Relaxed surfaces of CuBe2GaTe4 (I-4)

Miller indices refer to the conventional cell with roughly a = 5.8 Å, c = 11.6 Å. A slab's termination, or an adsorbate's site, needn't be the most stable one. Unless it was free, the lattice is the bulk crystal's, which may come from another functional.

A (102) slab (10 Be, 5 Cu, 5 Ga and 20 Te atoms), relaxed in r2SCAN with the first 8 atoms held:
40
Lattice="5.8418 0 0 0 16.4962 0 0 0 22.6791" pbc="T T F"
Ga 2.921 2.028 11.31
Te 4.413 4.206 11.254
Be 2.921 6.152 11.31
Te 4.26 8.207 11.258
Be 2.921 10.276 11.31
Cu 2.921 14.401 11.31
Te 4.502 16.411 11.302
Te 4.35 12.282 11.425
Te 4.391 8.402 6.832
Te 4.687 4.105 7.049
Te 4.373 12.342 7.085
Te 4.507 16.358 7.116
Cu 3.388 2.044 7.695
Ga 3.417 6.21 7.729
Be 3.297 10.307 7.712
Be 3.34 14.429 7.743
Cu 5.676 8.186 9.093
Be 5.781 0.005 9.151
Te 1.354 2.018 9.174
Be 0 4.051 9.208
Te 1.481 14.539 9.214
Te 1.528 10.183 9.274
Ga 0.038 12.357 9.257
Te 1.397 6.132 9.361
Te 1.561 6.059 13.347
Te 1.495 10.377 13.328
Te 1.275 14.394 13.278
Be 0.021 0.014 13.363
Ga -0.001 8.202 13.425
Be 5.809 12.279 13.426
Te 1.406 2.027 13.468
Cu 5.681 4.113 13.513
Ga 3.323 14.409 14.817
Be 3.305 2.117 14.895
Be 3.382 6.061 14.921
Cu 3.384 10.192 14.96
Te 4.526 0.109 15.455
Te 4.511 8.05 15.647
Te 4.592 12.32 15.555
Te 4.311 4.051 15.71

A (100) slab (8 Be, 4 Cu, 4 Ga and 16 Te atoms), relaxed in r2SCAN:
32
Lattice="5.8418 0 0 0 11.6455 0 0 0 25.8812" pbc="T T F"
Te 0.992 2.085 7.08
Te 4.718 4.054 7.24
Ga 2.093 7.84 8.532
Be 2.814 2.963 8.551
Cu 0.339 0.507 8.857
Be 5.584 5.451 8.959
Te 4.564 7.358 9.909
Te 4.12 1.407 10.009
Te 1.603 4.477 10.032
Te 1.438 10.238 10.058
Ga 5.806 2.898 11.475
Cu 3.059 5.978 11.485
Be 0.01 8.829 11.457
Be 2.827 11.616 11.511
Te 4.379 10.266 12.823
Te 1.373 7.292 12.877
Te 1.548 1.469 13.004
Te 4.383 4.443 13.058
Cu 5.704 0.156 14.396
Be 2.911 3.006 14.424
Be 0.094 5.793 14.371
Ga 2.956 8.721 14.407
Te 1.483 4.415 15.823
Te 1.317 10.299 15.849
Te 4.643 7.23 15.872
Te 4.198 1.536 15.973
Be 3.178 11.273 16.922
Cu 2.582 6.33 17.024
Ga 0.828 2.017 17.349
Be 0.107 8.785 17.33
Te 4.045 9.876 18.642
Te 1.929 7.908 18.801

A (110) slab (6 Be, 3 Cu, 3 Ga and 12 Te atoms), relaxed in r2SCAN with the first 8 atoms held:
24
Lattice="7.1392 0 0 -2.359 6.7382 0 0 0 24.7582" pbc="T T F"
Ga 3.57 0 11.324
Be -1.18 3.369 11.324
Te 1.175 4.099 11.261
Te 6.048 0.906 11.388
Te 4.775 4.287 13.282
Be 0 0 13.39
Cu 2.39 3.369 13.39
Te 2.311 0.815 13.497
Te 5.888 0.626 6.774
Te 1.362 4.159 7.127
Be 1.531 6.501 7.708
Ga -0.84 2.914 7.867
Cu 7.007 0.194 9.099
Te 2.378 0.916 9.122
Be 2.42 3.377 9.246
Te 4.701 4.271 9.384
Te 5.902 0.748 15.339
Ga 5.943 3.387 15.527
Te 1.284 4.288 15.505
Be 3.545 0.02 15.551
Be 2.733 3.098 16.988
Cu -1.989 6.495 16.982
Te 2.554 0.837 17.57
Te 4.768 4.111 17.708

A (103) slab (16 Be, 8 Cu, 8 Ga and 32 Te atoms), relaxed in r2SCAN with the first 22 atoms held:
64
Lattice="10.9188 0 0 3.1255 11.2578 0 0 0 27.1925" pbc="T T F"
Te 2.44 3.837 11.543
Te 4.003 9.466 11.543
Be 4.668 4.767 11.98
Be 6.231 10.396 11.98
Te 6.261 2.935 12.332
Te 7.823 8.563 12.332
Be 8.565 3.685 12.788
Be 10.127 9.314 12.788
Te 10.056 1.788 13.294
Te 11.618 7.417 13.294
Cu 1.542 2.603 13.596
Cu 3.105 8.232 13.596
Te 3.02 0.551 13.983
Te 4.583 6.18 13.983
Ga 5.439 1.521 14.405
Ga 7.002 7.15 14.405
Te 8.671 5.139 14.776
Te 10.233 10.768 14.776
Be 9.336 0.439 15.213
Be 10.898 6.068 15.213
Te 1.573 4.236 15.565
Te 3.135 9.865 15.565
Te 3.011 3.409 7.373
Te 4.697 8.875 7.355
Cu 3.623 10.974 7.873
Te 7.171 2.522 8.003
Te 8.824 8.136 8.039
Ga 5.176 4.075 8.43
Ga 6.866 9.691 8.499
Te 12.474 7.173 8.978
Te 10.903 1.712 9.145
Be 9.041 3.229 9.198
Be 10.755 8.78 9.247
Be 2.345 2.492 9.473
Be 3.809 8 9.522
Te 3.834 0.509 10.059
Te 5.398 6.124 10.052
Cu 6.253 1.452 10.212
Cu 7.806 7.085 10.21
Te 9.245 4.969 10.769
Te 10.805 10.59 10.758
Ga 10.133 0.198 11.223
Ga 11.738 5.876 11.151
Be 5.417 10.601 16.006
Be 3.846 5.009 16.071
Te 5.434 3.118 16.497
Te 6.975 8.749 16.503
Cu 7.823 4.016 16.967
Cu 9.369 9.65 16.963
Te 9.263 1.866 17.194
Te 10.799 7.5 17.18
Ga 2.359 8.367 17.672
Ga 11.664 2.947 17.755
Te 2.48 0.873 17.944
Be 6.269 6.957 17.934
Be 4.844 1.352 17.986
Te 3.973 6.336 18.117
Be 8.459 0.177 18.731
Be 10.006 5.778 18.739
Te 7.695 5.508 19.068
Te 9.295 11.099 19.115
Cu 4.074 10.861 19.321
Te 11.477 4.321 19.858
Te 12.912 9.78 19.874
